Computed properties of NaSnCl3 (R3c)

This crystal was built from NaGeCl3 (R3c; itself a constructed crystal) by replacing Ge by Sn.

Method
Structure relaxed by r2SCAN in our DFT code. Also run on that structure: the hybrid HSE06 (VASP). Relaxed separately: PBEsol (our DFT code) and the machine-learned potential PET-MAD-S 1.6.

Computing times, on virtual CPUs of a shared AMD EPYC server
Method | k-points | One run
r2SCAN (our DFT code) | 4×4×4 | 41 s on 1 CPU
PBEsol (our DFT code) | 4×4×4 | 26 s on 1 CPU
mBEEF (VASP) | 4×4×4 | not given
r2SCAN50 (VASP) | 2×2×2 | not given
HSE06 (VASP) | 2×2×2 | not given
HSE06+BSE (VASP) | 5×5×5 | not given
PET-MAD-S 1.6 | n/a | under 1 s on 1 CPU
One run is the wall time to compute the 10-atom cell from scratch, at fixed geometry with those k-points, plus any analysis of its bands, orbitals and charges, which differs between methods. The time of a method with +BSE in its name includes its semilocal bands and screening, but not the run whose gap it borrows.

Structure
The crystal is trigonal (R3c). Its primitive cell in POSCAR format:
NaSnCl3
1.0
-3.6952 -2.1334 -6.3646
0 4.2668 -6.3646
3.6952 -2.1334 -6.3646
Na Cl Sn
2 6 2
Direct
0.0027 0.0027 0.0027
0.5027 0.5027 0.5027
0.1945 0.6489 0.8498
0.6489 0.8498 0.1945
0.8498 0.1945 0.6489
0.3498 0.1489 0.6945
0.6945 0.3498 0.1489
0.1489 0.6945 0.3498
0.8136 0.8136 0.8136
0.3136 0.3136 0.3136

Na has 6 Cl at 2.75 to 2.86 Å; Sn has 3 Cl at 2.60 Å.

Stability
At 0 K, r2SCAN finds no imaginary vibration at the zone centre.

Properties
Property | r2SCAN | HSE06 | PBEsol | PET-MAD-S 1.6
Band gap (eV) | 3.89 | 4.40 | 2.83 | n/a
Formation energy (eV/atom) | −1.520 | n/a | −1.374 | −1.528
Volume per atom (Å³) | 30.10 | n/a | 28.15 | 30.30
Mean static permittivity | 6.9 | n/a | 16.3 | n/a
Bulk modulus (GPa) | n/a | n/a | 15 | 8
Harmonic-mean electron mass (m_e) | 1.115 | n/a | 0.928 | n/a

In r2SCAN the gap is indirect; the valence edge is mainly Cl p and Sn s; the conduction edge is mainly Sn p. r2SCAN50 typically makes a semiconductor's gap 2.2 eV too wide. The hybrid r2SCAN50 in the program VASP disagrees on the band gap, giving 6.78 eV. Excitons were added by the Bethe-Salpeter equation (HSE06+BSE, in VASP), on PBEsol bands moved rigidly to the gap of HSE06. In tests, such excitons' binding energies lay up to 35% above those of published calculations. The ions are held still. In a polar crystal their screening weakens the real binding, at times severalfold if it is well under 1 eV. The equation's k-mesh and limited bands can put its refractive index 5% off, or 10% near the absorption edge. HSE06's gap is often 1 to 3 eV too narrow in a wide-gap crystal, and about 1 eV in a thin film, which puts the excitons too low by as much, and an index up to 15% too high. In HSE06+BSE, the lowest direct exciton's binding energy is 0.94 eV, the lowest bright exciton's energy is 3.57 eV and the mean refractive index at 589 nm is 2.09. The binding energy counts from the smallest direct gap, and that exciton is bright.